Relaxed surfaces of MgZr2Ir2 (I4/mmm)

Miller indices refer to the conventional cell with roughly a = 3.2 Å, c = 16.2 Å. A slab's termination, or an adsorbate's site, needn't be the most stable one. Unless it was free, the lattice is the bulk crystal's, which may come from another functional.

A (110) slab (12 Ir, 6 Mg and 12 Zr atoms), relaxed in r2SCAN:
30
Lattice="4.6594 0 0 -2.3297 8.1071 0 0 0 26.6486" pbc="T T F"
Mg 0 0 7.371
Zr 0 2.914 7.474
Zr 2.33 5.194 7.474
Ir 2.33 1.547 7.661
Ir 0 6.56 7.661
Ir 0 1.61 9.77
Zr 2.33 3.042 9.797
Zr 0 5.065 9.797
Ir 2.33 6.497 9.77
Mg 2.33 0 9.9
Mg 0 0 12.147
Ir 2.33 1.587 12.18
Zr 0 3.036 12.162
Zr 2.33 5.071 12.162
Ir 0 6.52 12.18
Mg 2.33 0 14.501
Ir 0 1.587 14.468
Zr 2.33 3.036 14.486
Zr 0 5.071 14.486
Ir 2.33 6.52 14.468
Mg 0 0 16.749
Ir 2.33 1.61 16.878
Zr 0 3.042 16.851
Zr 2.33 5.065 16.851
Ir 0 6.497 16.878
Ir 0 1.547 18.988
Ir 2.33 6.56 18.988
Zr 2.33 2.914 19.175
Zr 0 5.194 19.175
Mg 2.33 0 19.278

A (001) slab (4 Ir, 2 Mg and 4 Zr atoms), relaxed in r2SCAN:
10
Lattice="3.2947 0 0 0 3.2947 0 0 0 29.1623" pbc="T T F"
Zr 0 0 7.529
Ir 1.647 1.647 8.869
Mg 0 0 10.525
Ir 1.647 1.647 12.087
Zr 0 0 13.558
Zr 1.647 1.647 15.604
Ir 0 0 17.076
Mg 1.647 1.647 18.638
Ir 0 0 20.293
Zr 1.647 1.647 21.633

A (103) slab (12 Ir, 6 Mg and 12 Zr atoms), relaxed in r2SCAN:
30
Lattice="3.2947 0 0 -1.6474 9.4947 0 0 0 31.5407" pbc="T T F"
Zr 0 3.967 7.396
Ir 1.647 2.104 8.027
Mg 1.647 7.484 8.674
Ir 0 5.577 9.444
Zr 0 0.761 10.13
Zr 1.647 3.598 10.095
Ir 0 8.3 10.827
Mg 1.647 6.101 11.638
Ir 0 3.912 12.242
Zr 1.647 1.751 12.704
Zr 1.647 8.659 13.083
Ir 0 6.55 13.832
Mg 1.647 4.332 14.436
Ir 0 2.117 14.892
Zr 1.647 0.039 15.559
Zr 1.647 6.946 15.982
Ir 0 4.867 16.648
Mg 1.647 2.653 17.104
Ir 0 0.435 17.709
Zr 0 7.82 18.458
Zr 1.647 5.234 18.836
Ir 0 3.073 19.298
Mg 1.647 0.884 19.902
Ir 1.647 8.18 20.714
Zr 1.647 3.387 21.446
Zr 0 6.224 21.41
Ir 0 1.408 22.097
Mg 0 8.996 22.867
Ir 1.647 4.881 23.514
Zr 0 3.017 24.145

A (2 1 11) slab (20 Ir, 10 Mg and 20 Zr atoms), relaxed in r2SCAN:
50
Lattice="7.3672 0 0 2.2102 11.4629 0 0 0 25.3016" pbc="T T F"
Ir 2.633 2.156 7.596
Zr 7.538 3.252 7.926
Mg 1.488 7.533 8.046
Zr 3.118 11.398 8.02
Ir 6.635 5.607 8.641
Ir 8.257 10.042 8.712
Zr 5.04 0.951 8.811
Zr 4.337 4.235 8.767
Mg 5.897 8.477 8.893
Ir 5.129 10.954 9.649
Ir 3.664 6.652 9.667
Zr 2.18 2.107 10.048
Zr 1.458 5.192 10.065
Mg 3.02 9.318 10.105
Ir 7.357 0.547 10.424
Ir 8.092 7.762 10.741
Zr 6.603 3.164 10.857
Zr 5.878 6.201 11.12
Mg 7.388 10.438 11.192
Ir 4.456 1.599 11.47
Ir 5.2 8.787 11.78
Zr 3.678 4.201 11.954
Zr 2.957 7.214 12.225
Mg 4.401 11.461 12.211
Ir 1.414 2.705 12.574
Ir 2.27 9.791 12.727
Mg 6.649 1.035 13.091
Zr 8.093 5.281 13.076
Zr 7.373 8.294 13.348
Ir 5.851 3.709 13.521
Ir 6.595 10.897 13.831
Mg 3.663 2.058 14.11
Zr 5.173 6.294 14.181
Zr 4.448 9.332 14.444
Ir 2.959 4.734 14.561
Ir 1.484 0.485 14.877
Mg 0.663 3.177 15.196
Zr 2.226 7.304 15.237
Zr 8.87 10.389 15.254
Ir 7.387 5.844 15.635
Ir 5.922 1.542 15.653
Mg 5.154 4.019 16.409
Zr 3.801 0.081 16.491
Zr 6.714 8.261 16.535
Ir 2.793 2.453 16.59
Ir 4.416 6.888 16.66
Zr 0.565 1.097 17.281
Mg 2.195 4.962 17.255
Zr 3.513 9.244 17.376
Ir 8.417 10.339 17.706

A (318) slab (24 Ir, 12 Mg and 24 Zr atoms), relaxed in r2SCAN:
60
Lattice="9.6365 0 0 -3.3794 9.8555 0 0 0 26.1079" pbc="T T F"
Zr 1.09 4.341 7.618
Ir 6.345 6.465 8.001
Mg 3.317 7.762 7.96
Ir -1.45 4.597 8.099
Zr 2.191 0.772 8.353
Zr 8.572 1.917 8.368
Ir 1.045 9.195 8.534
Mg 4.068 4.75 8.856
Zr -0.603 7.272 9.04
Ir 1.764 6.092 9.312
Zr 5.953 8.662 9.284
Ir 7.033 0.17 9.57
Ir 2.132 2.992 9.658
Mg 4.586 1.604 9.861
Zr 6.544 5.497 10.312
Zr -0.178 4.29 10.363
Ir 4.24 6.981 10.562
Ir -0.781 9.596 10.774
Mg 1.703 8.347 10.879
Zr 0.344 1.228 11.063
Zr 7.12 2.406 11.171
Ir 4.784 3.829 11.417
Mg 2.333 5.152 11.778
Ir -0.162 6.597 11.796
Zr -2.473 7.959 12.128
Zr 4.334 9.202 12.122
Ir 5.344 0.74 12.468
Mg 2.878 2.051 12.542
Ir 0.424 3.391 12.808
Zr 7.691 4.829 13.04
Zr 4.885 6.092 13.068
Ir 2.516 7.529 13.3
Ir 0.975 0.325 13.64
Mg 0.061 8.869 13.566
Zr 8.242 1.719 13.986
Zr 5.412 2.961 13.98
Ir 3.102 4.323 14.312
Mg 0.606 5.769 14.33
Ir -1.845 7.091 14.691
Zr 5.456 8.515 14.937
Zr 2.595 9.693 15.045
Mg 1.237 2.573 15.228
Ir 3.72 1.325 15.334
Ir -1.301 3.94 15.546
Zr 3.118 6.63 15.745
Zr 6.032 5.423 15.796
Mg -1.646 9.316 16.247
Ir 0.808 7.929 16.45
Ir 8.923 0.895 16.537
Zr 6.623 2.259 16.824
Ir 1.175 4.829 16.796
Zr 3.542 3.649 17.068
Mg -1.129 6.171 17.252
Ir 1.895 1.726 17.574
Zr 4.004 9.004 17.74
Zr 4.128 0.293 17.755
Ir 4.389 6.324 18.009
Mg -0.377 3.159 18.148
Ir 6.231 4.456 18.107
Zr 1.849 6.579 18.49

A (219) slab (20 Ir, 10 Mg and 20 Zr atoms), relaxed in r2SCAN with the first 20 atoms held:
50
Lattice="7.3672 0 0 -2.2102 10.4732 0 0 0 26.8174" pbc="T T F"
Ir 1.473 1.46 11.282
Zr 2.947 6.052 11.333
Mg 4.42 10.261 11.698
Zr 0.737 3.997 12.062
Ir 2.21 8.588 12.114
Ir 5.894 2.393 12.422
Zr 0 6.985 12.474
Mg 3.684 0.721 12.838
Zr 5.157 4.93 13.203
Ir -0.737 9.521 13.255
Ir 2.947 3.326 13.563
Zr 4.42 7.917 13.615
Mg 0.737 1.653 13.979
Zr 2.21 5.863 14.343
Ir 3.684 10.454 14.395
Ir 0 4.259 14.703
Zr 1.473 8.85 14.755
Mg 5.157 2.586 15.12
Ir 2.947 0.914 15.536
Zr -0.737 6.795 15.484
Zr 5.14 0.376 7.649
Ir 0.94 9.365 8.227
Mg -1.278 7.89 8.275
Ir 4.285 2.917 8.487
Zr 2.121 1.154 8.602
Zr 1.619 4.449 8.995
Ir 5.023 10.184 9.103
Mg 3.037 8.309 9.357
Zr 6.628 2.179 9.825
Ir 0.727 6.724 9.833
Zr 5.889 5.219 10.074
Ir 4.441 0.458 10.23
Mg -0.044 9.384 10.657
Ir 5.136 7.619 10.946
Zr 3.646 3.02 10.955
Ir 4.442 5.228 15.871
Zr -1.436 9.827 15.863
Mg 2.254 3.463 16.161
Ir -0.021 1.916 16.588
Zr 3.688 7.628 16.744
Zr 5.159 0.195 16.992
Ir 1.483 6.123 16.985
Mg -0.827 4.538 17.46
Ir 4.555 2.663 17.714
Zr 0.591 8.398 17.822
Zr 2.299 1.22 18.215
Ir -2.075 9.93 18.331
Mg 3.488 4.957 18.542
Ir 1.27 3.482 18.59
Zr 6.647 1.998 19.169

A (217) slab (36 Ir, 18 Mg and 36 Zr atoms), relaxed in r2SCAN:
90
Lattice="9.6365 0 0 -1.1265 14.6913 0 0 0 25.7093" pbc="T T F"
Zr 7.584 6.258 7.544
Zr 7.021 13.604 7.544
Ir 0.361 4.76 7.609
Ir -0.203 12.106 7.609
Mg 4.923 3.085 7.81
Mg 4.36 10.43 7.81
Ir 6.523 0.954 7.895
Ir 5.96 8.3 7.895
Zr 1.123 7.316 8.119
Zr 0.56 14.661 8.119
Zr 8.623 2.26 8.498
Zr 8.06 9.605 8.498
Mg 4.968 6.214 9.038
Mg 4.405 13.56 9.038
Ir 6.871 4.292 9.054
Ir 6.308 11.637 9.054
Ir 3.758 1.042 9.247
Ir 3.195 8.388 9.247
Zr 2.092 3.18 9.268
Zr 1.528 10.526 9.268
Zr -0.349 5.178 9.98
Zr -0.912 12.524 9.98
Ir 7.507 7.212 10.053
Ir 6.944 14.557 10.053
Mg 6.229 1.894 10.358
Mg 5.666 9.239 10.358
Ir 4.314 4.036 10.502
Ir 3.751 11.381 10.502
Zr 2.541 6.114 10.687
Zr 1.978 13.46 10.687
Zr 0.813 0.83 10.991
Zr 0.25 8.175 10.991
Ir 8.633 2.833 11.215
Ir 8.07 10.179 11.215
Mg 6.772 4.983 11.647
Mg 6.209 12.329 11.647
Ir 4.864 7.005 11.831
Ir 4.301 14.351 11.831
Zr 3.635 1.76 11.889
Zr 3.072 9.106 11.889
Zr 1.379 3.811 12.305
Zr 0.816 11.156 12.305
Ir -0.403 5.947 12.575
Ir -0.966 13.292 12.575
Mg 7.889 0.614 12.764
Mg 7.326 7.96 12.764
Ir 5.981 2.627 12.953
Ir 5.418 9.973 12.953
Zr 4.199 4.763 13.223
Zr 3.636 12.109 13.223
Zr 1.943 6.814 13.64
Zr 1.38 14.16 13.64
Ir 0.714 1.569 13.697
Ir 0.151 8.915 13.697
Mg 8.443 3.591 13.881
Mg 7.88 10.936 13.881
Ir 6.582 5.741 14.313
Ir 6.018 13.086 14.313
Zr 5.328 0.399 14.537
Zr 4.765 7.744 14.537
Zr 3.037 2.46 14.841
Zr 2.474 9.805 14.841
Ir 1.264 4.538 15.026
Ir 0.701 11.884 15.026
Mg 8.986 6.68 15.17
Mg 8.422 14.026 15.17
Ir 7.707 1.362 15.476
Zr 5.927 3.395 15.548
Ir 7.144 8.708 15.476
Zr 5.364 10.741 15.548
Ir 2.384 0.186 16.282
Zr 3.487 5.394 16.26
Ir 1.821 7.532 16.282
Zr 2.924 12.74 16.26
Mg 0.61 2.36 16.49
Ir 8.344 4.282 16.474
Mg 0.047 9.705 16.49
Ir 7.781 11.628 16.474
Zr 6.592 6.314 17.031
Zr 6.028 13.66 17.031
Zr 4.455 1.258 17.409
Zr 3.892 8.604 17.409
Ir 9.255 0.274 17.633
Ir 8.692 7.62 17.633
Mg 0.655 5.489 17.718
Mg 0.092 12.835 17.718
Ir 5.218 3.814 17.919
Ir 4.654 11.159 17.919
Zr 7.63 2.316 17.984
Zr 7.067 9.662 17.984

A (2 1 11) slab (20 Ir, 10 Mg and 20 Zr atoms), relaxed in r2SCAN:
50
Lattice="7.3672 0 0 2.2102 11.4629 0 0 0 26.5754" pbc="T T F"
Zr 2.309 2.095 7.708
Ir 0.258 0.822 8.413
Zr 6.516 3.106 8.555
Mg 7.577 10.898 8.587
Ir 5.644 6.336 9.231
Ir 4.362 1.769 9.26
Zr 3.183 7.649 9.496
Zr 3.762 4.356 9.643
Mg 4.558 11.379 9.685
Ir 1.521 2.77 10.095
Ir 2.216 9.912 10.258
Zr 8.042 5.298 10.493
Zr 7.339 8.441 10.566
Mg 6.659 1.114 10.855
Ir 5.924 3.659 11.148
Ir 6.637 10.889 11.35
Zr 5.137 6.313 11.697
Mg 3.678 2.109 11.821
Zr 4.442 9.345 11.81
Ir 2.907 4.747 12.122
Ir 1.54 0.462 12.348
Zr 2.203 7.37 12.531
Mg 0.76 3.13 12.761
Zr 8.841 10.358 12.89
Ir 7.382 5.76 13.098
Ir 5.878 1.523 13.477
Zr 6.63 8.388 13.685
Mg 5.133 4.153 13.815
Zr 5.901 11.376 14.045
Ir 4.353 6.821 14.228
Ir 2.987 2.536 14.454
Mg 2.216 5.174 14.755
Zr 3.662 9.401 14.765
Zr 0.757 0.969 14.878
Ir 8.834 7.857 15.226
Ir 7.336 3.624 15.428
Mg 6.602 6.169 15.721
Zr 8.132 10.305 16.009
Zr 5.219 1.984 16.083
Ir 5.888 8.833 16.318
Ir 4.373 4.513 16.48
Zr 2.131 2.927 16.932
Mg 3.546 7.367 16.89
Zr 4.921 11.096 17.079
Ir 0.25 0.946 17.344
Ir 1.532 5.514 17.315
Zr 6.745 4.176 18.021
Mg 7.894 7.848 17.988
Ir 5.636 6.461 18.163
Zr 3.585 5.188 18.868

A (1 0 15) slab (20 Ir, 10 Mg and 20 Zr atoms), relaxed in r2SCAN with the first 24 atoms held:
50
Lattice="3.2947 0 0 -1.6474 26.0063 0 0 0 27.943" pbc="T T F"
Ir 0 22.749 11.464
Zr 1.647 17.595 11.608
Zr 0 9.129 12.226
Ir 1.647 3.975 12.371
Mg 1.647 24.8 12.431
Ir 0 19.618 12.491
Zr 1.647 14.464 12.635
Zr 0 5.998 13.253
Ir 1.647 0.845 13.398
Ir 0 16.488 13.518
Mg 1.647 21.669 13.458
Zr 1.647 11.334 13.662
Zr 0 2.868 14.281
Ir 0 23.72 14.425
Ir 0 13.357 14.545
Mg 1.647 18.539 14.485
Zr 1.647 8.203 14.69
Zr 1.647 25.744 15.308
Mg 1.647 15.408 15.512
Ir 0 20.59 15.452
Ir 0 10.227 15.572
Zr 1.647 5.073 15.717
Zr 1.647 22.613 16.335
Ir 0 17.459 16.479
Zr 0 4.397 7.556
Zr 0 1.025 8.53
Ir 1.647 5.984 8.659
Mg 0 8.164 9.154
Ir 1.647 2.968 9.273
Zr 1.647 23.869 9.623
Ir 0 25.872 10.325
Ir 1.647 10.198 10.446
Mg 0 4.946 10.467
Zr 1.647 20.743 10.687
Zr 0 12.129 11.044
Mg 0 1.936 11.376
Ir 1.647 7.054 11.376
Ir 0 7.148 16.567
Mg 1.647 12.266 16.567
Zr 1.647 2.073 16.899
Zr 1.647 19.465 17.256
Ir 0 4.004 17.497
Mg 1.647 9.256 17.476
Ir 0 14.336 17.618
Zr 1.647 16.339 18.32
Ir 0 11.234 18.67
Mg 1.647 6.037 18.789
Ir 0 8.217 19.284
Zr 1.647 13.177 19.413
Zr 1.647 9.805 20.387

A (104) slab (18 Ir, 9 Mg and 18 Zr atoms), relaxed in r2SCAN:
45
Lattice="3.2947 0 0 0 20.8945 0 0 0 26.521" pbc="T T F"
Zr 0 3.843 7.545
Ir 1.647 1.894 7.911
Mg 0 18.373 8.031
Zr 1.647 11.56 8.726
Zr 0 14.499 8.697
Ir 1.647 16.483 8.804
Mg 1.647 7.282 9.346
Ir 0 9.649 9.343
Zr 0 0.171 9.778
Ir 0 5.147 9.791
Zr 1.647 3.071 10.153
Ir 1.647 19.012 10.269
Ir 1.647 14.403 10.924
Mg 0 16.631 10.889
Zr 0 12.272 11.257
Zr 1.647 9.682 11.436
Ir 0 7.562 11.83
Mg 1.647 5.356 12.011
Ir 0 3.063 12.306
Zr 1.647 0.833 12.453
Zr 0 19.113 12.5
Ir 1.647 16.952 13.077
Mg 0 14.66 13.26
Ir 1.647 12.369 13.444
Zr 0 10.207 14.021
Zr 1.647 7.593 14.068
Ir 0 5.364 14.215
Mg 1.647 3.07 14.51
Ir 0 0.864 14.691
Zr 1.647 19.639 15.085
Zr 0 17.049 15.264
Mg 0 12.689 15.632
Ir 1.647 14.917 15.597
Ir 1.647 10.308 16.252
Zr 1.647 5.355 16.368
Ir 0 3.28 16.73
Zr 0 8.255 16.743
Mg 1.647 1.144 17.175
Ir 0 19.671 17.178
Ir 1.647 12.837 17.717
Zr 0 14.821 17.824
Zr 1.647 17.76 17.795
Mg 0 10.947 18.49
Ir 1.647 6.532 18.61
Zr 0 4.583 18.976

A (219) slab (40 Ir, 20 Mg and 40 Zr atoms), relaxed in r2SCAN:
100
Lattice="10.7039 0 0 3.0424 14.4169 0 0 0 26.4056" pbc="T T F"
Mg 3.336 14.084 7.614
Ir 8.534 9.809 7.762
Zr 5.055 4.885 7.921
Zr 6.69 11.955 8.017
Ir 9.301 2.505 8.123
Zr 8.517 4.977 8.16
Zr 10.142 11.938 8.201
Ir 2.709 0.001 8.585
Mg 1.671 2.581 8.599
Ir 4.205 7.217 8.587
Mg 3.221 9.938 8.602
Zr 5.18 0.433 8.864
Zr 6.707 7.799 8.861
Zr 10.191 7.84 9.086
Ir 10.848 5.29 9.152
Ir 12.545 12.386 9.178
Zr 8.495 0.39 9.354
Ir 4.257 2.921 9.461
Ir 5.693 10.161 9.599
Mg 2.943 5.285 9.85
Zr 6.877 3.091 9.963
Mg 4.547 12.556 9.973
Ir 1.914 7.915 10.164
Zr 8.361 10.294 10.218
Ir 0.349 0.665 10.29
Ir 5.768 5.534 10.366
Zr 9.928 3.182 10.514
Zr 11.516 10.359 10.549
Ir 7.264 12.796 10.499
Mg 4.583 8.008 11.028
Mg 3.112 0.886 11.083
Zr 8.375 5.821 11.095
Zr 9.888 12.949 11.174
Ir 1.828 3.356 11.409
Ir 3.404 10.562 11.44
Ir 5.819 1.042 11.501
Ir 7.21 8.205 11.567
Zr 11.425 5.92 11.662
Zr 12.969 13.061 11.782
Mg 4.607 3.532 12.101
Mg 6.115 10.8 12.192
Zr 9.896 8.475 12.299
Zr 8.385 1.241 12.406
Ir 7.318 3.736 12.595
Ir 3.362 6.024 12.554
Ir 4.897 13.28 12.658
Zr 2.252 8.549 12.846
Ir 8.83 10.99 12.802
Zr 0.741 1.337 12.895
Mg 6.064 6.18 13.175
Mg 7.627 13.519 13.231
Zr 9.907 3.946 13.511
Ir 4.861 8.709 13.604
Zr 11.438 11.15 13.56
Ir 8.794 6.419 13.748
Ir 3.33 1.547 13.81
Ir 10.329 13.675 13.852
Zr 2.264 4.041 13.999
Zr 3.795 11.224 14.107
Mg 7.576 8.899 14.214
Mg 6.042 1.75 14.305
Zr 11.425 6.638 14.624
Zr 12.97 13.779 14.744
Ir 6.481 11.494 14.838
Ir 4.829 4.24 14.904
Ir 8.82 1.927 14.997
Ir 10.287 9.138 14.966
Zr 3.803 6.75 15.231
Mg 7.537 4.397 15.323
Zr 5.315 13.878 15.31
Mg 9.108 11.692 15.378
Zr 0.721 2.1 15.891
Ir 6.427 6.903 15.907
Zr 2.175 9.341 15.856
Ir 7.922 14.165 16.039
Ir 10.3 4.617 16.116
Zr 5.33 9.406 16.188
Ir 11.777 11.784 16.242
Zr 3.772 2.192 16.443
Mg 9.143 7.143 16.433
Mg 10.748 14.415 16.555
Ir 7.998 9.539 16.806
Ir 6.391 2.361 16.945
Zr 2.154 4.892 17.051
Ir 11.85 7.314 17.227
Zr 3.5 11.859 17.319
Ir 13.547 14.41 17.253
Zr 5.468 4.849 17.542
Zr 6.984 11.9 17.544
Mg 8.977 2.702 17.806
Ir 7.939 5.281 17.82
Mg 10.47 9.761 17.804
Ir 9.486 12.482 17.819
Zr 2.132 0.305 18.246
Zr 3.548 7.761 18.205
Ir 1.347 2.777 18.282
Zr 7 7.745 18.388
Zr 5.593 0.397 18.485
Ir 5.157 9.89 18.643
Mg 10.355 5.615 18.791

A (114) slab (24 Ir, 12 Mg and 24 Zr atoms), relaxed in r2SCAN:
60
Lattice="4.6594 0 0 0 18.7013 0 0 0 27.1192" pbc="T T F"
Mg 0 18.391 7.613
Ir 0 13.218 7.835
Zr 0 5.88 8
Zr 2.33 14.969 8.1
Ir 2.33 1.305 8.468
Zr 0 2.506 8.87
Ir 2.33 6.876 8.904
Zr 2.33 11.852 8.925
Ir 0 16.157 8.938
Mg 0 8.395 9.38
Mg 2.33 17.536 9.582
Zr 2.33 4.445 9.85
Zr 0 13.794 10.2
Ir 0 0.21 10.342
Ir 2.33 9.584 10.318
Ir 0 5.679 10.586
Ir 2.33 15.099 10.783
Zr 2.33 1.477 11.031
Zr 0 10.837 11.006
Mg 2.33 7.016 11.523
Mg 0 16.38 11.679
Zr 0 3.245 11.979
Zr 2.33 12.609 12.033
Ir 0 8.402 12.284
Ir 2.33 17.757 12.39
Ir 2.33 4.474 12.627
Ir 0 13.861 12.915
Zr 2.33 9.672 13.029
Zr 0 0.323 13.085
Mg 0 5.873 13.482
Mg 2.33 15.214 13.638
Zr 2.33 2.063 14.035
Zr 0 11.415 14.09
Ir 2.33 7.226 14.204
Ir 0 16.613 14.493
Ir 0 3.33 14.73
Ir 2.33 12.684 14.835
Zr 0 8.478 15.086
Zr 2.33 17.842 15.14
Mg 2.33 4.706 15.44
Mg 0 14.071 15.596
Zr 0 0.908 16.089
Zr 2.33 10.249 16.113
Ir 0 5.988 16.336
Ir 2.33 15.408 16.533
Ir 2.33 2.175 16.777
Ir 0 11.502 16.801
Zr 2.33 7.293 16.92
Zr 0 16.642 17.269
Mg 0 3.55 17.538
Mg 2.33 12.692 17.74
Ir 2.33 4.929 18.182
Zr 0 9.235 18.194
Ir 0 14.211 18.215
Zr 2.33 18.58 18.249
Ir 0 1.081 18.651
Zr 0 6.118 19.019
Zr 2.33 15.207 19.12
Ir 2.33 7.868 19.284
Mg 2.33 2.696 19.507
